Relaxed surfaces of Cu3VO4 (Pnnm)

Miller indices refer to the conventional cell with roughly a = 5.6 Å, b = 11.2 Å, c = 2.9 Å. A slab's termination, or an adsorbate's site, needn't be the most stable one. Unless it was free, the lattice is the bulk crystal's, which may come from another functional.

A (100) slab (24 Cu, 32 O and 8 V atoms), relaxed in r2SCAN+U with the first 20 atoms held:
64
Lattice="5.8015 0 0 0 11.1414 0 0 0 24.9985" pbc="T T F"
O 1.446 10.196 6.101
O 4.347 10.196 6.101
O 1.446 6.61 6.334
O 4.349 6.609 6.334
Cu 1.449 8.432 6.33
Cu 4.35 8.431 6.33
Cu 2.896 11.057 6.944
Cu 5.797 11.057 6.944
V 2.896 5.711 7.184
V 5.797 5.707 7.185
O 1.447 4.424 7.265
O 4.346 4.424 7.266
Cu 1.445 2.676 7.749
Cu 4.343 2.676 7.75
O 1.445 0.866 7.999
O 4.346 0.866 8
O 2.892 6.388 8.871
O 5.793 6.387 8.871
Cu 2.896 8.254 8.968
Cu 5.797 8.254 8.968
O 2.896 10.049 9.225
O 5.797 10.049 9.224
V 1.445 0.071 9.716
V 4.345 0.071 9.715
Cu 1.443 5.563 9.972
Cu 4.344 5.563 9.972
O 2.896 1.163 10.407
O 5.797 1.162 10.408
Cu 2.892 2.944 10.702
Cu 5.792 2.944 10.703
O 2.893 4.745 10.951
O 5.794 4.744 10.951
O 1.445 10.318 11.548
O 4.346 10.317 11.547
Cu 1.445 8.518 11.804
Cu 4.343 8.519 11.804
O 1.444 6.736 12.086
O 4.346 6.737 12.088
Cu 2.896 11.138 12.525
Cu 5.796 11.137 12.524
V 2.898 5.642 12.779
V 5.798 5.644 12.777
O 1.445 4.485 13.277
O 4.345 4.483 13.275
Cu 1.45 2.688 13.513
Cu 4.351 2.687 13.521
O 1.445 0.823 13.623
O 4.346 0.82 13.622
O 2.895 6.447 14.491
O 5.796 6.445 14.494
Cu 2.896 8.255 14.745
Cu 5.794 8.254 14.746
O 2.898 10.002 15.231
O 5.798 10.002 15.232
V 1.447 0.141 15.308
V 4.348 0.152 15.314
Cu 1.443 5.495 15.545
Cu 4.344 5.497 15.548
O 0.001 1.048 16.158
O 2.894 1.048 16.159
Cu 0.002 2.87 16.166
Cu 2.893 2.87 16.166
O 2.894 4.636 16.386
O 5.794 4.636 16.388
